Crystal record: LaSnO2Br (Fmm2)

LaSnO2Br was derived from LaPbO2Br (I4mm; itself a constructed crystal) by replacing Pb by Sn, then rearranging the La and Sn atoms into a pattern of space group Fmm2.

VASP relaxed the cell in PBEsol, with PBE PAW potentials (O, Br, Sn_d, La), a 520 eV cutoff, Gaussian smearing of 0.02 eV, at least 30 steps in each loop of a response to a field. That geometry also served for the hybrid HSE06 (VASP). A copy was also relaxed with the machine-learned potential MACE-MPA-0 and r2SCAN (VASP).

Computing times, on virtual CPUs of a shared AMD EPYC server
Method | k-points | One run
PBEsol (VASP) | 5×5×5 | 4.6 min on 8 CPUs
r2SCAN (VASP) | 5×5×5 | 5 min on 16 CPUs
HSE06 (VASP) | 3×3×3 | 13 min on 16 CPUs
MACE-MPA-0 | n/a | under 1 s on 1 CPU
One run is the wall time to compute the 15-atom cell from scratch, at fixed geometry with those k-points, plus any analysis of its bands, orbitals and charges, which differs between methods.

The formation energy's elemental references include the Br2 molecule.

data_LaSnO2Br
_symmetry_space_group_name_H-M 'Fmm2'
_symmetry_Int_Tables_number 42
_cell_length_a 5.656
_cell_length_b 17.048
_cell_length_c 11.928
_cell_angle_alpha 90
_cell_angle_beta 90
_cell_angle_gamma 90
loop_
_atom_site_label
_atom_site_fract_x
_atom_site_fract_y
_atom_site_fract_z
O1 0.25 0.25 0.0708
O2 0.2466 0.0831 0.0862
Br1 0 0.3335 0.3396
Br2 0 0 0.3322
La1 0 0.1623 0.4748
Sn1 0 0 0.9991
Sn2 0 0.1707 0.1664
La2 0 0 0.6915

Sn has 4 O at 2.24 to 2.26 Å.

Property | Method and value
Band gap (eV) | PBEsol gives 2.16, HSE06 gives 3.06, r2SCAN gives 2.59
Formation energy (eV/atom) | PBEsol gives −2.395, MACE-MPA-0 gives −2.446, r2SCAN gives −2.549
Volume per atom (Å³) | PBEsol gives 19.17, MACE-MPA-0 gives 20.49, r2SCAN gives 19.92
Bulk modulus (GPa) | MACE-MPA-0 gives 53

In PBEsol the gap is indirect; the valence edge is mainly O p and Sn s.

At 0 K, MACE-MPA-0 finds no imaginary vibration in a supercell of 60 atoms.